Relaxed surfaces of RuIr3Ga4 (Im-3m)

Miller indices refer to the conventional cell with roughly a = 6.0 Å. A slab's termination, or an adsorbate's site, needn't be the most stable one. Unless it was free, the lattice is the bulk crystal's, which may come from another functional.

A (110) slab (12 Ga, 9 Ir and 3 Ru atoms), relaxed in r2SCAN with the first 8 atoms held:
24
Lattice="5.2208 0 0 -1.7403 4.9222 0 0 0 25.0769" pbc="T T F"
Ga 0.87 1.231 11.473
Ir 3.481 1.231 11.473
Ir 0 3.692 11.473
Ga 2.61 3.692 11.473
Ru 0 0 13.604
Ga 2.61 0 13.604
Ga -0.87 2.461 13.604
Ir 1.74 2.461 13.604
Ga 0.889 1.258 7.059
Ga 2.591 3.664 7.059
Ir 3.499 1.218 7.307
Ir -0.018 3.704 7.307
Ga 2.61 0 9.325
Ga -0.87 2.461 9.325
Ir 0 0 9.405
Ru 1.74 2.461 9.409
Ir 3.459 1.246 15.676
Ir 0.022 3.676 15.676
Ga 0.86 1.217 15.755
Ga 2.62 3.706 15.755
Ir 0 0 17.768
Ru 1.74 2.461 17.774
Ga 2.61 0 18.018
Ga -0.87 2.461 18.018

A (100) slab (16 Ga, 12 Ir and 4 Ru atoms), relaxed in r2SCAN:
32
Lattice="6.0285 0 0 0 6.0285 0 0 0 26.4769" pbc="T T F"
Ga 4.504 1.525 7.452
Ga 1.525 4.504 7.452
Ir 0 0 8.756
Ir 3.014 0 8.79
Ir 0 3.014 8.79
Ru 3.014 3.014 8.815
Ga 1.502 1.502 10.098
Ga 4.527 4.527 10.098
Ga 4.527 1.501 10.261
Ga 1.501 4.527 10.261
Ir 3.014 3.014 11.744
Ru 0 0 11.751
Ir 3.014 0 11.762
Ir 0 3.014 11.762
Ga 1.507 1.507 13.215
Ga 4.521 4.521 13.215
Ga 4.522 1.507 13.262
Ga 1.507 4.522 13.262
Ir 0 0 14.733
Ir 3.014 0 14.715
Ir 0 3.014 14.715
Ru 3.014 3.014 14.726
Ga 1.513 1.513 16.216
Ga 4.516 4.516 16.216
Ga 4.516 1.512 16.379
Ga 1.512 4.516 16.379
Ru 0 0 17.662
Ir 3.014 0 17.687
Ir 0 3.014 17.687
Ir 3.014 3.014 17.721
Ga 1.49 1.49 19.024
Ga 4.539 4.539 19.024

A (211) slab (20 Ga, 15 Ir and 5 Ru atoms), relaxed in r2SCAN:
40
Lattice="5.2208 0 0 0 8.5255 0 0 0 26.7256" pbc="T T F"
Ga 2.659 6.39 7.289
Ir 0.08 6.374 7.523
Ga 0.816 0.119 8.294
Ga 0.814 4.132 8.324
Ru 3.417 8.476 8.532
Ir 3.409 4.312 8.555
Ga 4.34 2.135 9.456
Ir 1.724 2.125 9.592
Ir 1.704 6.414 9.821
Ga 4.307 6.401 9.754
Ga 2.584 0.028 10.906
Ir 5.197 0.041 10.908
Ga 2.575 4.24 10.908
Ru 5.205 4.239 10.925
Ga 0.878 2.133 12.074
Ir 3.483 2.129 12.149
Ga 0.852 6.398 12.158
Ir 3.479 6.391 12.163
Ru 1.74 0.022 13.363
Ga 4.351 0.008 13.363
Ir 1.74 4.233 13.363
Ga 4.351 4.249 13.363
Ir 5.218 2.129 14.576
Ir 0.001 6.391 14.563
Ga 2.628 6.398 14.568
Ga 2.603 2.133 14.651
Ga 0.897 0.028 15.82
Ir 3.504 0.041 15.817
Ga 0.906 4.24 15.818
Ru 3.497 4.239 15.801
Ir 1.777 6.414 16.904
Ga 4.395 6.401 16.972
Ir 1.757 2.125 17.134
Ga 4.362 2.135 17.27
Ir 0.072 4.312 18.171
Ru 0.063 8.476 18.193
Ga 2.664 0.119 18.431
Ga 2.667 4.132 18.402
Ir 3.401 6.374 19.202
Ga 0.822 6.39 19.437

A (321) slab (28 Ga, 21 Ir and 7 Ru atoms), relaxed in r2SCAN with the first 20 atoms held:
56
Lattice="5.2208 0 0 -1.7403 13.023 0 0 0 25.6982" pbc="T T F"
Ir 0 1.395 11.238
Ga 2.61 1.395 11.238
Ga -0.87 7.907 11.238
Ir 1.74 7.907 11.238
Ir 0 5.581 12.044
Ga 2.61 5.581 12.044
Ga -0.87 12.093 12.044
Ru 1.74 12.093 12.044
Ga 0.87 3.256 12.849
Ir 3.481 3.256 12.849
Ir 0 9.767 12.849
Ga 2.61 9.767 12.849
Ir 1.74 0.93 13.655
Ga 4.351 0.93 13.655
Ga 0.87 7.442 13.655
Ru 3.481 7.442 13.655
Ir 1.74 5.116 14.46
Ga 4.351 5.116 14.46
Ga 0.87 11.628 14.46
Ir 3.481 11.628 14.46
Ga 0.915 12.93 7.241
Ru -1.697 12.91 7.373
Ga -0.842 10.613 7.883
Ga 2.576 4.179 8.08
Ir -0.06 4.13 8.214
Ir 1.765 10.669 8.167
Ga 0.854 1.879 8.648
Ga 2.575 8.315 8.651
Ir 3.423 1.805 8.818
Ru -0.044 8.418 8.913
Ga 0.856 6.087 9.428
Ir 3.443 6.112 9.62
Ga 2.596 12.539 9.658
Ir -0.035 12.581 9.711
Ga 0.857 10.233 10.441
Ru 1.738 3.712 10.493
Ga 4.316 3.721 10.462
Ir 3.487 10.231 10.5
Ru 0.019 2.778 15.197
Ga 2.644 2.786 15.245
Ga -0.872 9.305 15.229
Ir 1.708 9.312 15.211
Ir 3.484 0.432 15.973
Ga 0.888 0.508 16.029
Ir 0.036 6.927 16.084
Ga 2.62 6.903 16.229
Ir 3.491 4.591 16.778
Ru 0.013 11.188 16.875
Ga 0.845 4.697 17.066
Ga 2.603 11.162 17.113
Ir 1.805 2.405 17.547
Ir 3.462 8.866 17.461
Ga 0.828 8.844 17.651
Ga 4.421 2.536 17.899
Ir 5.159 0.205 18.253
Ga 2.544 0.107 18.425
